Relaxed structures: P-3m1 HfS2(0001) on R-3m B6As(0001)

3 cells of HfS2(0001) on 1 of B6As(0001), with [01-10] along [11-20]; the film is strained by −2.5% and −2.5% in the plane and +2.5% along its normal. The learned potential PET-MAD placed the film on the substrate, for up to three pairs of terminations. DFT then relaxed up to 6 Å on each side of the interface, with the rest of the substrate held and the rest of the film rigid, and the same atoms of each slab alone.

The interface (10 As, 60 B, 12 Hf and 24 S atoms), relaxed in r2SCAN+rVV10:
106
Lattice="6.13 0 0 -3.065 5.3088 0 0 0 56" pbc="T T F"
B 0 0.933 7.595
As 3.064 1.768 7.627
B -2.26 4.849 7.59
B 2.264 4.848 7.595
B 1.479 0.855 8.485
B 4.652 0.855 8.486
B 3.068 3.601 8.481
B -0.001 1.635 9.143
B -1.648 4.491 9.136
B 1.65 4.491 9.138
As 0.001 3.541 9.628
B 0.955 0.548 10.199
B 5.174 0.55 10.2
B 3.067 4.204 10.195
B 3.065 2.868 11.349
B 2.111 1.218 11.351
B 4.018 1.218 11.351
As 0 3.538 12.013
B 3.065 0.173 12.424
B 1.682 2.568 12.424
B 4.448 2.568 12.424
B 1.682 0.971 13.088
B 4.448 0.971 13.088
B 3.065 3.366 13.088
As 0 0 13.541
B 3.065 0.673 14.164
B 2.116 2.318 14.164
B 4.015 2.318 14.164
B -0.949 2.991 15.307
B 0.949 2.991 15.307
B 0 4.636 15.307
As 0 0 15.929
B 0 1.942 16.383
B -1.383 4.338 16.383
B 1.383 4.338 16.383
B -1.383 2.741 17.047
B 1.383 2.741 17.047
B 0 5.136 17.047
As 3.065 1.77 17.501
B 0 2.443 18.124
B -0.949 4.087 18.124
B 0.95 4.087 18.124
B 0 1.096 19.266
B -2.115 4.761 19.266
B 2.115 4.761 19.266
As 3.065 1.77 19.889
B 1.383 0.798 20.343
B 4.747 0.798 20.343
B 3.065 3.712 20.343
B 0 1.597 21.007
B -1.682 4.51 21.007
B 1.682 4.51 21.007
As 0 3.539 21.451
B 5.175 0.537 22.083
B 0.943 0.558 22.083
B 3.077 4.212 22.083
B 2.091 1.243 23.237
B 4.007 1.187 23.238
B 3.099 2.875 23.236
As 0.001 3.538 23.839
B 2.996 0.158 24.309
B 4.495 2.514 24.308
B 1.706 2.634 24.307
B 4.45 0.863 24.949
B 1.589 1.022 24.948
B 3.158 3.42 24.947
As 3.065 5.306 25.667
B 2.962 0.768 25.963
B 3.986 2.181 25.962
B 2.249 2.359 25.96
S 2.405 0.007 27.628
S 4.922 2.077 27.627
S 1.872 3.216 27.627
Hf 3.063 5.304 28.562
Hf 0.009 3.543 29.299
Hf 3.072 1.774 29.406
S 0.92 1.628 30.524
S -2.107 3.704 30.529
S 1.195 5.291 30.532
S 2.045 0.004 33.556
S -1.02 1.774 33.556
S 2.045 3.543 33.556
Hf 0.005 0.005 35.036
Hf 3.07 1.774 35.036
Hf 0.005 3.544 35.036
S 4.09 0.005 36.516
S 1.025 1.775 36.516
S -2.04 3.544 36.516
S 2.045 0.004 39.586
S -1.02 1.774 39.586
S 2.045 3.543 39.586
Hf 0.005 0.005 41.065
Hf 3.07 1.774 41.065
Hf 0.005 3.544 41.065
S 4.09 0.005 42.546
S 1.025 1.775 42.546
S -2.04 3.544 42.546
S 2.043 0.002 45.558
S -1.022 1.772 45.558
S 2.043 3.541 45.558
Hf 3.067 1.765 47.033
Hf 0.002 3.535 47.033
Hf 3.067 5.304 47.033
S 4.089 0.002 48.513
S 1.024 1.772 48.513
S -2.042 3.541 48.513

The slab of R-3m B6As(0001) alone (10 As and 60 B atoms), relaxed in r2SCAN+rVV10:
70
Lattice="6.13 0 0 -3.065 5.3088 0 0 0 32" pbc="T T F"
B 0 0.933 6.879
As 3.064 1.768 6.912
B -2.26 4.849 6.874
B 2.264 4.848 6.879
B 1.479 0.855 7.77
B 4.652 0.855 7.771
B 3.068 3.601 7.765
B -0.001 1.635 8.427
B -1.648 4.491 8.42
B 1.65 4.491 8.423
As 0.001 3.541 8.912
B 0.955 0.548 9.483
B 5.174 0.55 9.484
B 3.067 4.204 9.48
B 2.111 1.218 10.636
B 4.018 1.218 10.635
B 3.065 2.868 10.634
As 0 3.538 11.298
B 3.065 0.173 11.708
B 1.682 2.568 11.708
B 4.448 2.568 11.708
B 1.682 0.971 12.372
B 4.448 0.971 12.372
B 3.065 3.366 12.372
As 0 0 12.826
B 3.065 0.673 13.448
B 2.116 2.318 13.448
B 4.015 2.318 13.448
B -0.949 2.991 14.591
B 0.949 2.991 14.591
B 0 4.636 14.591
As 0 0 15.214
B 0 1.942 15.668
B -1.383 4.338 15.668
B 1.383 4.338 15.668
B -1.383 2.741 16.332
B 1.383 2.741 16.332
B 0 5.136 16.332
As 3.065 1.77 16.785
B 0 2.443 17.408
B -0.949 4.087 17.408
B 0.95 4.087 17.408
B 0 1.096 18.551
B -2.115 4.761 18.551
B 2.115 4.761 18.551
As 3.065 1.77 19.173
B 1.383 0.798 19.627
B 4.747 0.798 19.627
B 3.065 3.712 19.627
B 0 1.597 20.291
B -1.682 4.51 20.291
B 1.682 4.51 20.291
As 0 3.539 20.722
B 0.949 0.548 21.371
B 5.181 0.548 21.371
B 3.065 4.213 21.37
B 2.116 1.223 22.522
B 4.014 1.223 22.523
B 3.066 2.866 22.523
As 0.001 3.541 23.093
B 3.066 0.137 23.583
B 1.651 2.588 23.583
B 4.481 2.588 23.583
B 1.597 0.923 24.238
B 4.535 0.923 24.238
B 3.066 3.468 24.238
As 0.001 0.002 25.056
B 3.066 0.857 25.143
B 2.274 2.228 25.143
B 3.857 2.228 25.143

The strained slab of P-3m1 HfS2(0001) alone (12 Hf and 24 S atoms), relaxed in r2SCAN+rVV10:
36
Lattice="6.13 0 0 -3.065 5.3088 0 0 0 34.56" pbc="T T F"
S 2.045 0.005 6.822
S -1.02 1.776 6.821
S 2.043 3.543 6.822
Hf 0.004 0.003 8.3
Hf 3.07 1.773 8.302
Hf 0.004 3.542 8.302
S 4.091 0.006 9.777
S 1.025 1.775 9.776
S -2.039 3.546 9.777
S -1.021 1.767 12.782
S 2.044 3.536 12.782
S -1.021 5.306 12.782
Hf 3.069 1.767 14.262
Hf 0.004 3.537 14.262
Hf -3.061 5.306 14.262
S 1.024 1.768 15.742
S -2.041 3.538 15.742
S 1.024 5.307 15.742
S -1.021 1.767 18.812
S 2.044 3.536 18.812
S -1.021 5.306 18.812
Hf 3.069 1.767 20.292
Hf 0.004 3.537 20.292
Hf -3.061 5.306 20.292
S 1.024 1.768 21.772
S -2.041 3.538 21.772
S 1.024 5.307 21.772
S 5.107 1.765 24.784
S 2.042 3.534 24.784
S -1.023 5.304 24.784
Hf 3.065 1.758 26.26
Hf 0.001 3.528 26.26
Hf 3.066 5.298 26.26
S 1.022 1.765 27.739
S 4.087 3.534 27.739
S 1.022 5.304 27.739
